Relaxed point defects in Nb3Ge (P42/n)

Each is one defect in a periodic cell, named by the atoms that it adds and removes. Nearby atoms may have rearranged, and its site needn't be the most stable one. Unless it was free, the lattice is the bulk crystal's, which may come from another functional.

One Nb vacancy (Ge16Nb47), relaxed in r2SCAN:
63
Lattice="0 0 10.5288 0 -10.3125 -5.2644 10.3125 0 5.2644" pbc="T T T"
Nb 2.79 -9.262 -2.776
Ge 0.49 -8.035 -2.48
Nb 5.537 -9.679 -1.223
Ge 2.867 -9.84 -0.179
Ge 2.282 -5.629 -0.199
Nb 1.039 -7.918 0.179
Nb 4.121 -7.553 0.168
Nb 3.44 -3.575 1.115
Nb 1.722 -1.587 1.116
Nb 0.382 -4.533 1.219
Nb 9.736 -9.926 1.353
Nb 5.782 -5.539 1.407
Nb 6.752 -8.564 1.52
Nb 8.759 -6.853 1.505
Nb 2.792 -9.289 2.466
Nb 2.387 -6.194 2.457
Ge 5.613 -2.863 2.455
Ge 4.671 -7.434 2.831
Nb 7.892 -4.107 2.784
Ge 0.551 -8.043 2.956
Nb 3.558 -1.706 3.747
Nb 1.582 -3.471 3.779
Nb 4.494 -4.76 3.873
Nb 0.622 -0.374 3.852
Nb 5.534 -9.684 4.042
Nb 9.944 -5.78 4.005
Nb 8.621 -8.727 4.146
Nb 6.872 -6.748 4.135
Ge 2.78 -9.778 5.118
Ge 2.19 -5.748 5.095
Nb 6.203 -2.744 5.108
Nb 9.255 -2.412 5.108
Ge 8.033 -4.702 5.438
Nb 4.103 -7.553 5.459
Ge 7.45 -0.449 5.457
Nb 3.427 -3.589 6.354
Nb 1.696 -1.568 6.39
Nb 0.371 -4.48 6.484
Nb 4.777 -0.621 6.498
Nb 9.702 -9.9 6.675
Nb 5.788 -5.555 6.654
Nb 6.745 -8.578 6.781
Nb 8.793 -6.873 6.781
Nb 2.386 -6.212 7.725
Ge 5.607 -2.87 7.712
Ge 9.849 -2.279 7.706
Nb 7.902 -4.095 8.044
Ge 4.685 -7.426 8.092
Nb 7.561 -1.043 8.062
Nb 1.592 -3.428 9.007
Nb 3.574 -1.686 9.039
Nb 4.537 -4.776 9.126
Nb 0.613 -0.402 9.13
Nb 9.948 -5.754 9.264
Nb 8.61 -8.715 9.412
Nb 6.88 -6.751 9.406
Nb 6.195 -2.739 10.37
Nb 9.255 -2.384 10.352
Ge 8.024 -4.679 10.693
Ge 7.445 -0.452 10.718
Nb 4.762 -0.622 11.745
Ge 9.82 -2.278 12.981
Nb 7.546 -1.03 13.328

One Ge vacancy (Ge15Nb48), relaxed in r2SCAN:
63
Lattice="0 0 10.5288 0 -10.3125 -5.2644 10.3125 0 5.2644" pbc="T T T"
Nb 2.45 -9.13 -2.709
Nb 5.535 -9.711 -1.248
Ge 2.846 -9.833 -0.175
Ge 2.278 -5.645 -0.209
Nb 1.006 -7.921 0.146
Nb 4.107 -7.551 0.147
Nb 3.44 -3.567 1.113
Nb 0.381 -4.548 1.202
Nb 1.712 -1.577 1.162
Nb 5.775 -5.531 1.398
Nb 9.713 -9.884 1.461
Nb 6.736 -8.603 1.497
Nb 8.786 -6.901 1.522
Nb 2.756 -9.274 2.483
Nb 2.395 -6.198 2.457
Ge 5.62 -2.846 2.451
Ge 0.488 -8.025 2.845
Ge 4.688 -7.441 2.809
Nb 7.907 -4.113 2.782
Nb 3.551 -1.682 3.734
Nb 1.601 -3.449 3.751
Nb 4.537 -4.768 3.86
Nb 0.588 -0.435 3.905
Nb 5.533 -9.689 4.037
Nb 8.762 -8.69 4.035
Nb 9.948 -5.834 3.971
Nb 6.904 -6.782 4.124
Ge 2.838 -9.822 5.134
Ge 2.286 -5.624 5.075
Nb 6.207 -2.75 5.11
Nb 9.268 -2.42 5.112
Nb 4.105 -7.553 5.421
Ge 8.037 -4.714 5.418
Ge 7.474 -0.464 5.436
Nb 1.013 -7.87 5.52
Nb 3.434 -3.576 6.394
Nb 1.714 -1.587 6.404
Nb 0.377 -4.541 6.495
Nb 4.771 -0.619 6.487
Nb 9.715 -9.931 6.685
Nb 5.779 -5.562 6.659
Nb 6.772 -8.573 6.764
Nb 8.754 -6.872 6.765
Nb 2.397 -6.246 7.715
Ge 5.615 -2.86 7.726
Ge 9.836 -2.326 7.718
Nb 7.889 -4.126 8.041
Nb 7.568 -1.048 8.044
Ge 4.666 -7.504 8.059
Nb 1.594 -3.436 9.016
Nb 3.569 -1.69 9.046
Nb 4.533 -4.788 9.121
Nb 0.604 -0.38 9.162
Nb 9.946 -5.762 9.289
Nb 8.597 -8.714 9.416
Nb 6.858 -6.751 9.39
Nb 6.225 -2.732 10.379
Nb 9.25 -2.413 10.37
Ge 8.027 -4.713 10.709
Ge 7.486 -0.416 10.672
Nb 4.774 -0.562 11.794
Ge 9.846 -2.294 12.987
Nb 7.57 -1.036 13.291
